Relaxed surfaces of Y4RhSe3 (Cmmm)

Miller indices refer to the conventional cell with roughly a = 8.2 Å, b = 11.6 Å, c = 4.0 Å. A slab's termination, or an adsorbate's site, needn't be the most stable one. Unless it was free, the lattice is the bulk crystal's, which may come from another functional.

A (010) slab with H added as an adsorbate (HRh4Se12Y16), relaxed in RPBE with the first 16 atoms held:
33
Lattice="8.1352 0 0 0 8.4102 0 0 0 24.2614" pbc="T T F"
Se 2.034 2.034 6.289
Se 6.101 2.034 6.289
Se 2.034 6.376 6.289
Se 6.101 6.376 6.289
Y 0 0 6.712
Y 4.068 0 6.712
Y 0 4.205 6.825
Y 4.068 4.205 6.825
Se 0 0 9.473
Se 4.068 0 9.473
Y 2.034 2.295 9.473
Y 6.101 2.295 9.473
Rh 0 4.205 9.473
Rh 4.068 4.205 9.473
Y 2.034 6.115 9.473
Y 6.101 6.115 9.473
Y 0 4.196 12.345
Se 2.048 2.072 12.423
Se 6.087 2.072 12.423
Y 4.068 4.196 12.369
Se 2.04 6.317 12.456
Se 6.095 6.317 12.456
Y 0 0.003 12.703
Y 4.068 8.389 12.813
Y 1.979 1.896 15.291
Y 6.156 1.896 15.291
Se 0 4.159 15.305
Se 4.068 4.205 15.35
Y 1.965 6.448 15.361
Y 6.17 6.448 15.361
Rh 0 8.382 15.517
Rh 4.068 8.375 15.5
H 0 7.104 16.724

A (010) slab with H added as an adsorbate (HRh4Se12Y16), relaxed in RPBE with the first 16 atoms held:
33
Lattice="8.1352 0 0 0 8.4102 0 0 0 24.2614" pbc="T T F"
Se 2.034 2.034 6.289
Se 6.101 2.034 6.289
Se 2.034 6.376 6.289
Se 6.101 6.376 6.289
Y 0 0 6.712
Y 4.068 0 6.712
Y 0 4.205 6.825
Y 4.068 4.205 6.825
Se 0 0 9.473
Se 4.068 0 9.473
Y 2.034 2.295 9.473
Y 6.101 2.295 9.473
Rh 0 4.205 9.473
Rh 4.068 4.205 9.473
Y 2.034 6.115 9.473
Y 6.101 6.115 9.473
Se 2.035 2.085 12.415
Y 4.084 4.205 12.357
Y 8.121 4.205 12.357
Se 2.035 6.325 12.415
Se 6.102 2.07 12.453
Se 6.102 6.34 12.453
Y 0.009 0 12.791
Y 4.06 0 12.791
Y 6.105 1.801 15.332
Y 2.037 2.056 15.273
Y 2.037 6.354 15.273
Y 6.105 6.609 15.332
Se 4.099 4.205 15.357
Se 8.11 4.205 15.357
Rh 0.15 0 15.539
Rh 3.926 0 15.538
H 2.047 0 16.399

A (010) slab with H added as an adsorbate (HRh4Se12Y16), relaxed in RPBE with the first 16 atoms held:
33
Lattice="8.1352 0 0 0 8.4102 0 0 0 24.2614" pbc="T T F"
Se 2.034 2.034 6.289
Se 6.101 2.034 6.289
Se 2.034 6.376 6.289
Se 6.101 6.376 6.289
Y 0 0 6.712
Y 4.068 0 6.712
Y 0 4.205 6.825
Y 4.068 4.205 6.825
Se 0 0 9.473
Se 4.068 0 9.473
Y 2.034 2.295 9.473
Y 6.101 2.295 9.473
Rh 0 4.205 9.473
Rh 4.068 4.205 9.473
Y 2.034 6.115 9.473
Y 6.101 6.115 9.473
Se 2.044 2.082 12.438
Se 6.091 2.082 12.438
Y 0 4.205 12.351
Y 4.068 4.205 12.375
Se 2.044 6.328 12.438
Se 6.091 6.328 12.438
Y 0 0 12.569
Y 4.068 0 12.795
Y 1.962 1.891 15.319
Y 6.173 1.891 15.319
Se 0 4.205 15.33
Se 4.068 4.205 15.342
Y 1.962 6.519 15.319
Y 6.173 6.519 15.319
Rh 4.068 0 15.481
Rh 0 0 15.61
H 0 0 17.266

A (010) slab with NH added as an adsorbate (HNRh4Se12Y16), relaxed in RPBE with the first 16 atoms held:
34
Lattice="8.1352 0 0 0 8.4102 0 0 0 24.2614" pbc="T T F"
Se 2.034 2.034 6.289
Se 6.101 2.034 6.289
Se 2.034 6.376 6.289
Se 6.101 6.376 6.289
Y 0 0 6.712
Y 4.068 0 6.712
Y 0 4.205 6.825
Y 4.068 4.205 6.825
Se 0 0 9.473
Se 4.068 0 9.473
Y 2.034 2.295 9.473
Y 6.101 2.295 9.473
Rh 0 4.205 9.473
Rh 4.068 4.205 9.473
Y 2.034 6.115 9.473
Y 6.101 6.115 9.473
Se 2.033 2.066 12.449
Se 6.1 2.098 12.417
Y 0.021 4.204 12.368
Y 4.044 4.204 12.369
Se 2.033 6.342 12.45
Se 6.1 6.311 12.417
Y 4.086 0 12.761
Y 8.114 -0.001 12.76
Y 6.1 1.852 15.277
Y 6.1 6.556 15.277
Y 2.031 1.916 15.411
Se 4.068 4.203 15.356
Se 8.128 4.204 15.356
Y 2.031 6.49 15.412
Rh 4.089 8.408 15.508
Rh 8.111 8.408 15.506
N 2.034 8.409 16.663
H 2.035 8.409 17.694

A (010) slab with NH added as an adsorbate (HNRh4Se12Y16), relaxed in RPBE with the first 16 atoms held:
34
Lattice="8.1352 0 0 0 8.4102 0 0 0 24.2614" pbc="T T F"
Se 2.034 2.034 6.289
Se 6.101 2.034 6.289
Se 2.034 6.376 6.289
Se 6.101 6.376 6.289
Y 0 0 6.712
Y 4.068 0 6.712
Y 0 4.205 6.825
Y 4.068 4.205 6.825
Se 0 0 9.473
Se 4.068 0 9.473
Y 2.034 2.295 9.473
Y 6.101 2.295 9.473
Rh 0 4.205 9.473
Rh 4.068 4.205 9.473
Y 2.034 6.115 9.473
Y 6.101 6.115 9.473
Se 2.013 2.128 12.379
Y 4.133 4.205 12.376
Y 8.066 4.205 12.353
Se 2.013 6.282 12.379
Se 6.11 2.038 12.483
Se 6.11 6.372 12.483
Y 4.024 0 12.756
Y 0.057 0 12.948
Y 2.012 2.192 15.207
Y 2.012 6.218 15.207
Rh 3.619 0 15.356
Se 4.126 4.205 15.422
Se 8.023 4.205 15.37
Y 6.009 1.755 15.456
Y 6.009 6.655 15.456
Rh 0.407 0 15.632
N 6.702 0 16.677
H 6.89 0 17.69
